Relaxed structures from a DFT study of Mg on Hf's site next to Si on Hf's site in HfO2 (P21/c)

They can include metastable forms, forms that only their symmetry keeps from distorting, and reference structures, such as a clean host or a free molecule. Many lattices were held, and may come from another functional. Learned potentials proposed many of the starting structures, and made any amorphous part.

A supercell with the defect (46 Hf, 1 Mg, 96 O and 1 Si atoms, charge -2), relaxed in r2SCAN:
144
Lattice="-4.2489 10.3633 -5.2169 4.2489 10.3633 5.2169 11.0918 -5.1816 -5.2374" pbc="T T T"
Mg 7.811 5.24 -8.756
O 6.178 6.502 -8.014
O 6.629 3.79 -7.712
O 6.677 9.029 -7.71
O 8.505 0.883 -7.05
O 3.378 6.063 -7.055
O 8.498 11.255 -7.029
O 8.509 6.048 -6.949
Hf 5.135 4.976 -6.801
Hf 5.107 10.126 -6.749
Hf 7.318 7.513 -6.359
Hf 7.309 2.355 -6.331
Hf 2.195 7.531 -6.298
O 8.99 -1.687 -6.015
O 3.922 3.487 -6.026
O 9.001 3.463 -5.993
O 3.899 8.641 -6.019
O -1.207 8.651 -6.013
O 9.015 8.65 -6.033
O 10.847 1.33 -5.369
O 5.733 6.439 -5.352
O 5.743 11.638 -5.367
O 10.845 11.643 -5.357
O 5.739 1.249 -5.343
O 0.624 6.406 -5.349
O 10.847 6.452 -5.333
O 0.615 11.604 -5.332
O 6.229 3.927 -5.103
O 1.111 9.1 -5.114
O 6.211 9.115 -5.119
O 8.053 1.696 -4.411
O 2.931 6.886 -4.408
O 8.021 6.918 -4.393
O 2.924 12.089 -4.429
O 8.068 12.096 -4.44
O -2.077 11.906 -4.345
Hf 9.863 -2.368 -4.176
Hf 4.66 2.802 -4.155
Hf 4.654 13.172 -4.162
Hf 9.81 13.229 -4.171
Hf 9.771 2.804 -4.149
Hf -0.467 7.996 -4.11
Hf 4.653 7.97 -4.147
Hf 9.762 7.976 -4.149
Hf -0.461 13.144 -4.057
Hf 6.893 0.193 -3.701
Hf 11.977 0.246 -3.722
Hf 1.707 5.344 -3.698
Hf 6.861 5.394 -3.704
Hf 12.001 5.4 -3.711
Hf 1.761 10.565 -3.692
Hf 6.889 10.592 -3.741
Hf 11.991 10.578 -3.703
Hf 6.888 15.78 -3.722
O 8.592 -0.927 -3.402
O 3.45 4.27 -3.392
O 8.574 4.308 -3.412
O 3.491 9.498 -3.44
O 8.587 9.488 -3.431
O 8.559 14.648 -3.417
O 3.443 14.665 -3.441
O -1.594 9.394 -3.324
O 5.32 11.693 -2.784
O 5.297 1.315 -2.728
O 10.418 1.33 -2.741
O 0.195 6.541 -2.724
O 5.257 6.466 -2.714
O 10.42 6.501 -2.729
O 0.213 11.699 -2.696
O 10.41 11.673 -2.746
O 5.301 16.882 -2.744
O 0.603 3.904 -2.621
O 5.778 -1.342 -2.487
O 5.763 3.829 -2.489
O 10.894 3.851 -2.514
O 0.753 9.045 -2.489
O 5.795 9.001 -2.517
O 10.882 9.011 -2.504
O 0.68 14.217 -2.488
O 5.773 14.214 -2.541
O 7.619 0.857 -1.809
O 2.473 6.007 -1.78
O 7.61 6.056 -1.808
O 12.778 6.089 -1.845
O 7.625 11.237 -1.838
O 2.535 11.254 -1.826
O 2.496 16.441 -1.836
O 2.398 0.88 -1.733
Hf 4.24 10.149 -1.554
Hf 4.226 -0.24 -1.511
Hf -0.846 4.916 -1.523
Hf 4.136 4.904 -1.526
Hf 9.337 4.971 -1.539
Hf -0.919 10.131 -1.52
Hf 9.336 10.145 -1.545
Hf -0.898 15.334 -1.506
Hf 4.209 15.328 -1.548
Hf 6.432 2.35 -1.103
Hf 11.593 2.405 -1.101
Hf 6.418 7.538 -1.099
Hf 1.321 7.568 -1.097
Hf 11.579 7.554 -1.1
Hf 1.332 12.731 -1.068
Hf 6.462 12.758 -1.137
Hf 1.307 17.951 -1.075
O 2.8 3.261 -0.771
O 8.128 3.473 -0.821
O 13.267 3.532 -0.824
O 3.062 8.646 -0.817
O 8.134 8.654 -0.802
O 3.03 13.853 -0.804
Si 1.727 1.947 -0.654
O 0.096 1.568 -0.475
O 4.923 11.635 -0.224
O 4.86 6.41 -0.128
O 9.988 6.454 -0.122
O 5.38 14.273 0.049
O 5.228 3.896 0.089
O 10.458 3.942 0.085
O 0.252 9.119 0.116
O 5.358 9.112 0.094
O 10.463 9.099 0.117
O 0.23 14.299 0.113
O 0.224 19.554 0.082
O 0.157 4.08 0.18
O 12.379 6.843 0.739
O 2.088 6.898 0.791
O 7.168 6.903 0.795
O 2.07 12.065 0.773
O 7.203 12.074 0.778
O 2.08 17.237 0.78
Hf 3.784 7.997 1.086
Hf 8.882 8.003 1.083
Hf 3.813 13.17 1.092
Hf 5.979 5.403 1.517
Hf 5.975 10.607 1.465
O 2.605 4.295 1.813
O 2.585 9.443 1.828
O 7.709 9.506 1.838
O 2.527 14.597 1.828
O 4.328 11.529 2.217
O 4.424 6.513 2.49
O 4.948 9.014 2.693
Hf 3.457 10.232 3.663
